Ti6InSn (P-6m2)

Ti6InSn was derived from Ti6InGe (P-6m2; itself a constructed crystal) by replacing Ge by Sn.

r2SCAN: meta-GGA DFT (our DFT code), gave the structure
HSE06: hybrid DFT (our DFT code), relaxed for itself
PBEsol: plane-wave DFT (our DFT code), relaxed for itself

Computing times, on virtual CPUs of a shared AMD EPYC server
Method | k-points | One run
r2SCAN (our DFT code) | 7×7×8 | 54 s on 1 CPU
PBEsol (our DFT code) | 7×7×8 | 36 s on 1 CPU
SCAN+rVV10 (VASP) | 7×7×8 | not given
MS2 (VASP) | 7×7×8 | not given
HSE06 (our DFT code) | 6×6×7 | 44 s on 6 CPUs
HISS (our DFT code) | 6×6×7 | 44 s on 6 CPUs
One run is the wall time to compute the 8-atom cell from scratch, at fixed geometry with those k-points, plus any analysis of its bands, orbitals and charges, which differs between methods.

The resistivity is only the part that phonons cause in a perfect, ordered crystal, by the Boltzmann equation with harmonic phonons and no thermal expansion. In tests, half of 74 compounds measured 1.1 to 2 times r2SCAN's value, or 1.2 to 2.1 times PBEsol's, in part from their defects. A quarter measured more, carbides often several times as much, and a few about a third less than was computed. With a mean free path under about 3 nm a real metal's resistivity begins to saturate. That is left out, and may be why PBEsol puts titanium's and vanadium's about 25% high. Vanadium's is 60% high in r2SCAN, which makes its coupling too strong. The mean over directions is the inverse of the mean conductivity, and is near a polycrystal's value. HSE06 tends to make a metal's bands too wide and its moments too large, so a GGA is often nearer to measurement.

The crystal is hexagonal (P-6m2). Its primitive cell in POSCAR format:
Ti6InSn
1.0
5.8926 0 0
-2.9463 5.1031 0
0 0 4.7612
Ti Sn In
6 1 1
Direct
0.5009 0.4991 0
0.9981 0.4991 0
0.5009 0.0019 0
0.8315 0.1685 0.5
0.337 0.1685 0.5
0.8315 0.663 0.5
0.3333 0.6667 0.5
0 0 0

At 0 K, r2SCAN finds no imaginary vibration in a supercell of 96 atoms.

Method | Formation energy (eV/atom) | Volume per atom (Å³) | Resistivity from phonons at 300 K (mean over directions), in μΩ cm | Bulk modulus (GPa)
r2SCAN | −0.266 | 17.90 | 93.7 | n/a
HSE06 | −0.238 | 17.71 | n/a | n/a
PBEsol | −0.271 | 17.39 | 94.7 | 122

It has no band gap in r2SCAN, and the states at the Fermi level are mainly Ti d. It has none in HSE06 or HISS either.